Relaxed structures: KTaO3/YInO3 on YInO3(001)

Each layer is strained to the substrate's lattice, and an alloy is one ordered cell. In a superlattice, the layers' middles were held while the interfaces relaxed.

A superlattice of the two layers (In13K11O72Ta11Y13), relaxed in r2SCAN:
120
Lattice="5.676 0 0 0 5.676 0 0 0 48.1479" pbc="T T T"
O 3.946 0.961 0.048
O 4.728 3.906 0.048
O 0.119 0.004 1.928
K 0.029 2.767 2.07
O 2.728 2.842 2.062
K 2.815 5.612 2.073
O 1.409 1.39 4.029
O 4.255 1.397 3.959
Ta 2.87 2.786 3.961
O 1.396 4.249 4.03
O 4.26 4.252 3.961
Ta 0.041 5.626 4.009
K 0.006 2.821 5.983
O 2.847 2.834 5.987
K 2.85 5.659 5.983
O 5.656 5.67 5.973
Ta 0 0 7.964
O 1.419 1.419 7.964
O 4.257 1.419 7.964
Ta 2.838 2.838 7.964
O 1.419 4.257 7.964
O 4.257 4.257 7.964
O 0 0 9.955
K 2.838 0 9.955
K 0 2.838 9.955
O 2.838 2.838 9.955
Ta 0 0 11.946
O 1.419 1.419 11.946
O 4.257 1.419 11.946
Ta 2.838 2.838 11.946
O 1.419 4.257 11.946
O 4.257 4.257 11.946
O 0 0 13.937
K 2.838 0 13.937
K 0 2.838 13.937
O 2.838 2.838 13.937
Ta 0.006 0.062 15.927
O 1.417 1.404 15.895
Ta 2.827 2.902 15.92
O 1.418 4.241 15.889
O 4.262 1.406 15.958
O 4.25 4.242 15.953
K 2.824 0.046 17.873
O 2.718 2.832 17.911
K 0.009 2.869 17.871
O 0.107 5.651 17.914
O 4.24 1.382 19.696
O 4.326 4.216 19.73
Ta 5.628 0.113 19.918
Ta 2.886 2.98 19.9
O 1.44 1.39 20.112
O 1.56 4.38 20.163
O 3.212 2.636 21.743
O 5.137 5.661 21.797
K 0.049 3.006 21.938
Y 2.805 0.378 21.975
O 1.415 1.517 23.339
O 2.045 4.677 23.479
In 2.884 2.834 23.973
In 0.174 5.611 23.95
O 4.119 1.136 24.399
O 4.666 3.953 24.526
Y 3.025 5.368 25.82
O 0.886 0.393 25.976
Y 5.603 2.495 25.966
O 2.066 3.246 25.954
O 3.98 1.121 27.272
O 4.615 3.933 27.363
In 2.862 2.849 27.956
In 0.027 5.674 27.955
O 1.112 1.746 28.556
O 1.74 4.559 28.609
Y 2.732 0.328 29.985
O 3.659 2.439 29.971
Y 0.122 3.175 29.966
O 4.867 5.291 29.973
O 1.08 1.756 31.404
O 1.758 4.594 31.404
In 0 0 31.996
In 2.838 2.838 31.996
O 3.918 1.082 32.587
O 4.596 3.92 32.587
O 0.806 0.392 34.015
Y 5.575 2.509 34.015
O 2.032 3.23 34.015
Y 2.939 5.347 34.015
O 3.918 1.082 35.443
O 4.596 3.92 35.443
In 0 0 36.034
In 2.838 2.838 36.034
O 1.08 1.756 36.625
O 1.758 4.594 36.625
Y 2.737 0.329 38.053
O 3.644 2.446 38.053
Y 0.101 3.167 38.053
O 4.87 5.284 38.053
O 1.07 1.77 39.487
O 1.741 4.592 39.467
In 5.675 0.01 40.066
In 2.832 2.85 40.068
O 3.918 1.099 40.655
O 4.564 3.96 40.704
O 0.838 0.417 42.07
Y 5.563 2.517 42.084
O 2.031 3.245 42.085
Y 2.961 5.363 42.106
O 3.983 1.114 43.483
O 4.667 3.903 43.584
In 0.065 0.012 44.076
In 2.832 2.844 44.075
O 1.849 4.649 44.653
O 1.122 1.752 44.754
O 3.562 2.509 46.071
Y 0.039 3.157 46.136
O 5.006 5.387 46.106
Y 2.747 0.349 46.162
O 1.091 1.53 47.613
O 1.582 4.525 47.565
In 2.869 2.875 48.11
Ta 5.557 5.657 48.134
